Relaxed structures: Sr(111) on Mo2C(101) (ζ-Fe2N structure)

The metal film is strained to fit the substrate, and the learned potential PET-MAD placed it. DFT then relaxed the substrate's upper half and the film's two nearest planes, with the rest of the film rigid.

The strained film alone (32 Sr atoms), relaxed in r2SCAN+rVV10:
32
Lattice="-7.0197 0 0 0 -18.1198 0 0 0 33.0802" pbc="T T F"
Sr -3.977 -16.505 17.199
Sr -0.472 -14.213 17.198
Sr -3.98 -11.922 17.208
Sr -0.493 -9.682 17.179
Sr -3.985 -7.465 17.211
Sr -0.477 -5.194 17.183
Sr -3.98 -2.897 17.189
Sr -0.482 -0.641 17.163
Sr -6.748 -16.5 20.578
Sr -3.24 -14.226 20.594
Sr -6.746 -11.951 20.589
Sr -3.227 -9.695 20.619
Sr -6.745 -7.439 20.595
Sr -3.235 -5.169 20.594
Sr -6.745 -2.905 20.574
Sr -3.232 -0.644 20.601
Sr -2.494 -16.496 24.059
Sr -6.003 -14.231 24.059
Sr -2.494 -11.966 24.059
Sr -6.003 -9.701 24.059
Sr -2.494 -7.436 24.059
Sr -6.003 -5.171 24.059
Sr -2.494 -2.906 24.059
Sr -6.003 -0.641 24.059
Sr -4.833 -16.496 27.561
Sr -1.324 -14.231 27.561
Sr -4.833 -11.966 27.561
Sr -1.324 -9.701 27.561
Sr -4.833 -7.436 27.561
Sr -1.324 -5.171 27.561
Sr -4.833 -2.906 27.561
Sr -1.324 -0.641 27.561

The substrate's slab alone (36 C and 72 Mo atoms), relaxed in r2SCAN+rVV10:
108
Lattice="-7.0197 0 0 0 -18.1198 0 0 0 33.0802" pbc="T T F"
C -4.729 -15.847 5.515
Mo -6.095 -14.342 5.5
C -4.725 -12.821 5.513
C -4.729 -9.807 5.515
Mo -6.095 -8.302 5.5
C -4.725 -6.781 5.513
C -4.729 -3.767 5.515
Mo -6.095 -2.262 5.5
C -4.725 -0.741 5.513
Mo -6.236 -17.361 5.655
C -1.283 -17.418 5.688
C -1.283 -11.378 5.688
Mo -6.236 -11.321 5.655
Mo -6.236 -5.281 5.655
C -1.283 -5.338 5.688
Mo -3.352 -17.363 6.053
Mo -3.352 -11.323 6.053
Mo -3.352 -5.283 6.053
Mo -3.399 -14.344 6.266
Mo -3.399 -8.304 6.266
Mo -3.399 -2.264 6.266
Mo -1.224 -15.809 7.119
Mo -1.224 -9.769 7.119
Mo -1.224 -3.729 7.119
Mo -1.192 -12.78 7.238
Mo -1.192 -6.74 7.238
Mo -1.192 -0.7 7.238
C -6.771 -14.335 7.381
C -6.771 -8.296 7.381
C -6.771 -2.256 7.381
Mo -5.309 -15.877 7.677
Mo -5.303 -12.81 7.677
Mo -5.309 -9.838 7.677
Mo -5.303 -6.77 7.677
Mo -5.309 -3.798 7.677
Mo -5.303 -0.73 7.677
Mo -3.076 -17.404 8.804
Mo -3.107 -14.306 8.815
Mo -3.076 -11.364 8.804
Mo -3.107 -8.267 8.815
Mo -3.076 -5.324 8.804
Mo -3.107 -2.227 8.815
C -5.149 -17.381 9.147
C -1.639 -15.839 9.147
C -5.149 -11.341 9.147
C -1.639 -9.799 9.147
C -5.149 -5.301 9.147
C -1.639 -3.759 9.147
Mo -0.207 -17.384 9.407
Mo -0.174 -14.364 9.443
Mo -0.207 -11.344 9.407
Mo -0.174 -8.324 9.443
Mo -0.207 -5.304 9.407
Mo -0.174 -2.284 9.443
Mo -5.027 -15.825 10.595
Mo -4.973 -12.791 10.619
Mo -5.027 -9.785 10.595
Mo -4.973 -6.752 10.619
Mo -5.027 -3.745 10.595
Mo -4.973 -0.712 10.619
C -3.574 -14.344 10.935
C -0.041 -12.838 10.872
C -3.574 -8.305 10.935
C -0.041 -6.798 10.872
C -3.574 -2.264 10.935
C -0.041 -0.758 10.872
Mo -2.114 -12.826 11.14
Mo -2.114 -6.786 11.14
Mo -2.114 -0.746 11.14
Mo -2.143 -15.867 11.162
Mo -2.143 -9.827 11.162
Mo -2.143 -3.787 11.162
Mo -6.924 -17.426 12.394
Mo -6.958 -14.322 12.398
Mo -6.924 -11.386 12.394
Mo -6.958 -8.282 12.398
Mo -6.924 -5.346 12.394
Mo -6.958 -2.242 12.398
C -1.978 -17.405 12.645
C -5.508 -15.855 12.64
C -1.978 -11.365 12.645
C -5.508 -9.815 12.64
C -1.978 -5.325 12.645
C -5.508 -3.775 12.64
Mo -4.038 -17.382 12.88
Mo -4.038 -11.342 12.88
Mo -4.038 -5.302 12.88
Mo -4.011 -14.405 12.98
Mo -4.011 -8.365 12.98
Mo -4.011 -2.325 12.98
Mo -1.744 -15.674 13.833
Mo -1.744 -9.634 13.833
Mo -1.744 -3.594 13.833
Mo -1.925 -12.921 14.031
Mo -1.925 -6.881 14.031
Mo -1.925 -0.841 14.031
Mo -5.931 -12.787 14.386
C -3.908 -12.794 14.413
C -3.908 -6.754 14.413
Mo -5.931 -6.747 14.386
Mo -5.931 -0.708 14.386
C -3.908 -0.714 14.413
Mo -6.165 -15.857 14.517
Mo -6.165 -9.817 14.517
Mo -6.165 -3.777 14.517
C -0.406 -14.242 14.705
C -0.406 -8.202 14.705
C -0.406 -2.162 14.705

The strained film alone (32 Sr atoms), relaxed in r2SCAN+rVV10:
32
Lattice="-7.0197 0 0 0 -18.1198 0 0 0 33.0802" pbc="T T F"
Sr -3.43 -15.912 16.938
Sr -6.942 -13.637 16.939
Sr -3.433 -11.381 16.941
Sr -6.945 -9.119 16.939
Sr -3.439 -6.844 16.938
Sr -6.946 -4.577 16.937
Sr -3.43 -2.313 16.942
Sr -6.938 -0.059 16.939
Sr -6.308 -15.905 20.341
Sr -2.791 -13.639 20.335
Sr -6.289 -11.375 20.349
Sr -2.783 -9.108 20.349
Sr -6.301 -6.847 20.341
Sr -2.786 -4.576 20.345
Sr -6.293 -2.313 20.347
Sr -2.79 -0.057 20.346
Sr -2.217 -15.905 23.829
Sr -5.727 -13.639 23.829
Sr -2.217 -11.374 23.829
Sr -5.727 -9.11 23.829
Sr -2.217 -6.845 23.829
Sr -5.727 -4.58 23.829
Sr -2.217 -2.315 23.829
Sr -5.727 -0.05 23.829
Sr -4.557 -15.905 27.331
Sr -1.047 -13.64 27.331
Sr -4.557 -11.375 27.331
Sr -1.047 -9.11 27.331
Sr -4.557 -6.845 27.331
Sr -1.047 -4.58 27.331
Sr -4.557 -2.315 27.331
Sr -1.047 -0.05 27.331
